Relaxed structures from a DFT study of the gas-phase ligand exchange TaCl5 + AlI3 → TaCl4I + AlClI2

They can include metastable forms and fragments. Learned potentials proposed many of the starting structures.

A free molecule (4 Cl, 1 I and 1 Ta atoms, singlet), relaxed in ωB97X-D3(BJ):
6
pbc="F F F"
Ta -0.061 -0.007 0.03
Cl -0.734 1.969 -0.959
Cl -1.699 -1.12 -1.075
Cl -0.404 0.906 2.078
Cl 0.619 -1.981 1.017
I 2.279 0.233 -1.091

The products' complex (1 Al, 5 Cl, 3 I and 1 Ta atoms, singlet), relaxed in ωB97X-D3(BJ):
10
pbc="F F F"
Ta -0.069 0.489 -1.377
Cl -1.822 0.558 -2.788
Cl 1.556 1.351 -2.675
Cl -0.569 2.473 -0.326
Cl -1.597 -0.488 0.445
Cl 1.615 0.265 0.553
Al 0.078 -0.608 1.92
I 0.54 -2.032 -1.856
I 0.608 -2.95 2.348
I -0.342 0.94 3.755

An intermediate (1 Al, 5 Cl, 3 I and 1 Ta atoms, singlet), relaxed in ωB97X-D3(BJ):
10
pbc="F F F"
Ta -1.074 -0.724 -0.779
Cl -2.819 -0.053 -2.038
Cl -1.206 -2.966 -1.046
Cl 0.502 -0.417 -2.421
Cl -2.226 -0.691 1.21
Cl 0.968 -1.139 0.729
Al 1.506 0.999 1.103
I -0.506 2.018 -0.148
I 1.289 1.455 3.491
I 3.565 1.52 -0.1

An intermediate (1 Al, 5 Cl, 3 I and 1 Ta atoms, singlet), relaxed in ωB97X-D3(BJ):
10
pbc="F F F"
Ta -0.579 1.396 -0.003
Cl -2.395 0.077 0.484
Cl 0.697 -0.269 1.489
Cl 1.526 2.151 -0.537
Cl -1.638 2.648 -1.549
Cl -0.796 2.712 1.824
Al 0.831 -1.945 0.015
I -0.782 -3.675 0.616
I 3.182 -2.501 -0.337
I -0.046 -0.595 -2.001
